Relaxed structures: P-3m1 SrMg2As2(10-11) on Fd-3m Ge(111)

3 cells of SrMg2As2(10-11) on 8 of Ge(111), with [01-1-1] along [2-31]; the film is strained by +5.0% and −3.8% in the plane and −0.2% along its normal. The learned potential PET-MAD placed the film on the substrate, for up to three pairs of terminations. DFT then relaxed up to 6 Å on each side of the interface, with the rest of the substrate held and the rest of the film rigid, and the same atoms of each slab alone.

The interface (36 As, 112 Ge, 8 H, 36 Mg and 18 Sr atoms), relaxed in r2SCAN+rVV10:
210
Lattice="-2.0004 10.3944 0 -10.002 -3.4648 0 0 0 56" pbc="T T F"
H -7.991 -2.309 6.702
H -9.992 1.156 6.702
H -5.991 1.156 6.702
H -1.99 1.156 6.702
H -7.991 4.621 6.702
H -3.99 4.621 6.702
H -5.991 8.085 6.702
H -1.99 8.085 6.702
Ge -7.993 -2.308 8.244
Ge -9.993 1.157 8.244
Ge -5.992 1.157 8.244
Ge -1.992 1.157 8.244
Ge -7.993 4.622 8.244
Ge -3.992 4.622 8.244
Ge -5.992 8.086 8.244
Ge -1.992 8.086 8.244
Ge -9.994 -1.153 9.023
Ge -5.993 -1.153 9.023
Ge -7.994 2.312 9.023
Ge -3.993 2.312 9.023
Ge -9.994 5.776 9.023
Ge -5.993 5.776 9.023
Ge -1.992 5.776 9.023
Ge -3.993 9.241 9.023
Ge -9.995 -1.154 11.468
Ge -5.994 -1.154 11.468
Ge -7.994 2.31 11.468
Ge -3.993 2.311 11.468
Ge -9.995 5.775 11.468
Ge -5.994 5.775 11.468
Ge -1.993 5.775 11.468
Ge -3.993 9.24 11.468
Ge -7.995 0 12.29
Ge -3.994 0 12.29
Ge -9.995 3.465 12.29
Ge -5.994 3.465 12.29
Ge -1.994 3.465 12.29
Ge -11.995 6.93 12.29
Ge -7.995 6.93 12.29
Ge -3.994 6.93 12.29
Ge -8.002 0 14.739
Ge -4.001 0 14.739
Ge 0 0 14.739
Ge -10.002 3.465 14.739
Ge -6.001 3.465 14.739
Ge -2 3.465 14.739
Ge -8.002 6.93 14.739
Ge -4.001 6.93 14.739
Ge -8.002 -2.31 15.556
Ge -10.002 1.155 15.556
Ge -6.001 1.155 15.556
Ge -2 1.155 15.556
Ge -8.002 4.62 15.556
Ge -4.001 4.62 15.556
Ge -6.001 8.085 15.556
Ge -2 8.085 15.556
Ge -8.002 -2.31 18.006
Ge -10.002 1.155 18.006
Ge -6.001 1.155 18.006
Ge -2 1.155 18.006
Ge -8.002 4.62 18.006
Ge -4.001 4.62 18.006
Ge -6.001 8.085 18.006
Ge -2 8.085 18.006
Ge -10.002 -1.155 18.822
Ge -6.001 -1.155 18.822
Ge -8.002 2.31 18.822
Ge -4.001 2.31 18.822
Ge -10.002 5.775 18.822
Ge -6.001 5.775 18.822
Ge -2 5.775 18.822
Ge -4.001 9.239 18.822
Ge -10.002 -1.155 21.273
Ge -6.001 -1.155 21.273
Ge -8.002 2.31 21.273
Ge -4.001 2.31 21.273
Ge -10.002 5.775 21.273
Ge -6.001 5.775 21.273
Ge -2 5.775 21.273
Ge -4.001 9.239 21.273
Ge -8.002 0 22.089
Ge -4.001 0 22.089
Ge 0 0 22.089
Ge -10.002 3.465 22.089
Ge -6.001 3.465 22.089
Ge -2 3.465 22.089
Ge -8.002 6.93 22.089
Ge -4.001 6.93 22.089
Ge -0.003 0.003 24.538
Ge -6.004 3.461 24.539
Ge -4.011 6.946 24.532
Ge -7.998 0.02 24.551
Ge -4.023 0.012 24.567
Ge -10.009 3.443 24.558
Ge -1.972 3.473 24.559
Ge -8.008 6.921 24.567
Ge -8.013 -2.294 25.341
Ge -2.003 1.158 25.35
Ge -3.993 4.627 25.283
Ge -2.003 8.09 25.327
Ge -6.019 1.175 25.417
Ge -8.008 4.592 25.363
Ge -6.005 8.091 25.361
Ge -9.98 1.152 25.455
Ge -3.993 4.684 27.718
Ge -7.941 -2.262 27.806
Ge -2.021 1.088 27.823
Ge -7.986 4.642 27.836
Ge -5.973 8.145 27.819
Ge -2.084 8.1 27.783
Ge -6.018 1.112 27.919
Ge -10.078 1.225 27.97
Ge -10.039 5.771 28.441
Ge -4.018 2.384 28.473
Ge -5.967 5.817 28.576
Ge -10.016 -1.169 28.655
Ge -2.118 5.856 28.737
Ge -5.95 -1.195 28.767
Ge -8.004 2.332 28.837
Ge -3.99 9.25 28.834
Mg -2.829 2.108 30.876
Mg -6.641 4.625 30.892
Mg -10.726 6.662 30.869
As -10.127 -1.413 31.234
Sr -4.986 7.491 31.392
As -7.924 2.414 31.491
As -4.084 4.36 31.578
Sr -1.088 5.191 31.623
As -8.142 6.713 31.552
Sr -6.939 -0.679 31.664
As -3.937 0.083 32.005
As -1.926 8.164 32.029
Mg -1.346 -0.062 32.636
Mg -5.263 2.303 32.667
Mg -9.339 4.661 32.661
Mg -9.886 -0.98 34.084
Mg -3.907 4.794 34.13
Mg -7.863 7.076 34.112
As -7.288 -1.062 34.791
As -1.248 4.692 34.788
As -5.264 7.018 34.805
Sr -4.161 -0.34 35.058
Sr -8.18 1.976 35.078
Sr -2.183 7.758 35.063
As -1.051 0.456 35.273
As -5.11 2.722 35.321
As -9.056 5.007 35.318
Mg -2.447 2.653 36.031
Mg -6.448 4.963 36.031
Mg -10.449 7.272 36.031
Mg -7.053 -0.691 37.443
Mg -1.052 5.084 37.443
Mg -5.053 7.394 37.443
As -4.428 -0.766 38.179
As -8.429 1.544 38.179
As -2.428 7.318 38.179
Sr -1.326 -0.024 38.423
Sr -5.327 2.285 38.423
Sr -9.327 4.595 38.423
As -8.228 -2.746 38.674
As -2.227 3.029 38.674
As -6.228 5.339 38.674
Mg -9.607 -0.51 39.412
Mg -3.606 5.264 39.412
Mg -7.607 7.574 39.412
Mg -4.212 -0.389 40.824
Mg -8.212 1.921 40.824
Mg -2.211 7.695 40.824
As -1.587 -0.464 41.559
As -5.588 1.846 41.559
As -9.589 4.155 41.559
Sr -2.485 2.587 41.804
Sr -6.486 4.897 41.804
Sr -10.487 7.207 41.804
As -9.387 -0.134 42.054
As -3.386 5.641 42.054
As -7.387 7.951 42.054
Mg -6.766 -0.208 42.793
Mg -10.767 2.102 42.793
Mg -4.766 7.876 42.793
Mg -1.37 -0.087 44.204
Mg -5.371 2.223 44.204
Mg -9.372 4.533 44.204
As -2.744 2.149 44.892
As -6.745 4.459 44.892
As -10.746 6.768 44.892
Sr -9.643 -0.57 45.167
Sr -3.642 5.205 45.167
Sr -7.643 7.515 45.167
As -6.544 0.186 45.465
As -10.545 2.496 45.465
As -4.544 8.27 45.465
Mg -3.913 0.124 46.186
Mg -7.914 2.434 46.186
Mg -1.913 8.209 46.186
Mg -2.489 2.593 47.502
Mg -6.489 4.903 47.502
Mg -10.49 7.213 47.502
As -9.882 -0.974 48.29
As -3.881 4.801 48.29
As -7.882 7.111 48.29
Sr -6.814 -0.288 48.575
Sr -10.815 2.022 48.575
Sr -4.814 7.797 48.575
As -3.693 0.505 48.846
As -7.694 2.815 48.846
As -1.692 8.589 48.846
Mg -1.072 0.426 49.196
Mg -5.073 2.736 49.196
Mg -9.074 5.046 49.196

The strained slab of P-3m1 SrMg2As2(10-11) alone (36 As, 36 Mg and 18 Sr atoms), relaxed in r2SCAN+rVV10:
90
Lattice="-2.0004 10.3944 0 -10.002 -3.4648 0 0 0 32" pbc="T T F"
Mg -2.744 2.171 6.921
Mg -6.745 4.48 6.921
Mg -10.745 6.79 6.921
As -10.123 -1.374 7.27
As -4.122 4.401 7.27
As -8.123 6.71 7.27
Sr -6.997 -0.584 7.54
Sr -10.997 1.726 7.54
Sr -4.996 7.501 7.54
As -3.935 0.102 7.825
As -7.936 2.412 7.825
As -1.935 8.187 7.825
Mg -1.327 0.002 8.614
Mg -5.328 2.312 8.614
Mg -9.329 4.622 8.614
Mg -9.902 -0.996 9.93
Mg -3.901 4.779 9.93
Mg -7.902 7.089 9.93
As -7.272 -1.057 10.652
As -1.271 4.718 10.652
As -5.271 7.028 10.652
Sr -4.168 -0.303 10.946
Sr -8.169 2.007 10.946
Sr -2.168 7.782 10.946
As -1.068 0.445 11.223
As -5.069 2.755 11.223
As -9.07 5.065 11.223
Mg -2.444 2.68 11.914
Mg -6.445 4.99 11.914
Mg -10.445 7.3 11.914
Mg -7.05 -0.664 13.325
Mg -1.049 5.111 13.325
Mg -5.05 7.421 13.325
As -4.425 -0.739 14.061
As -8.426 1.571 14.061
As -2.425 7.346 14.061
Sr -1.323 0.003 14.306
Sr -5.323 2.313 14.306
Sr -9.324 4.622 14.306
As -8.225 -2.718 14.556
As -2.224 3.056 14.556
As -6.224 5.366 14.556
Mg -9.604 -0.483 15.294
Mg -3.603 5.292 15.294
Mg -7.604 7.602 15.294
Mg -4.208 -0.362 16.706
Mg -8.209 1.948 16.706
Mg -2.208 7.723 16.706
As -1.584 -0.437 17.442
As -5.585 1.873 17.442
As -9.585 4.183 17.442
Sr -2.482 2.615 17.686
Sr -6.482 4.924 17.686
Sr -10.483 7.234 17.686
As -9.384 -0.107 17.937
As -3.383 5.668 17.937
As -7.383 7.978 17.937
Mg -6.763 -0.181 18.675
Mg -10.764 2.129 18.675
Mg -4.762 7.904 18.675
Mg -1.367 -0.06 20.087
Mg -5.368 2.25 20.087
Mg -9.368 4.56 20.087
As -2.741 2.176 20.775
As -6.742 4.486 20.775
As -10.743 6.796 20.775
Sr -9.64 -0.543 21.049
Sr -3.639 5.232 21.049
Sr -7.64 7.542 21.049
As -6.541 0.213 21.347
As -10.542 2.523 21.347
As -4.541 8.298 21.347
Mg -3.91 0.152 22.069
Mg -7.911 2.461 22.069
Mg -1.91 8.236 22.069
Mg -2.485 2.621 23.384
Mg -6.486 4.93 23.384
Mg -10.487 7.24 23.384
As -9.879 -0.946 24.173
As -3.878 4.828 24.173
As -7.878 7.138 24.173
Sr -6.811 -0.261 24.457
Sr -10.812 2.049 24.457
Sr -4.811 7.824 24.457
As -3.69 0.532 24.728
As -7.69 2.842 24.728
As -1.689 8.616 24.728
Mg -1.069 0.454 25.078
Mg -5.07 2.763 25.078
Mg -9.071 5.073 25.078
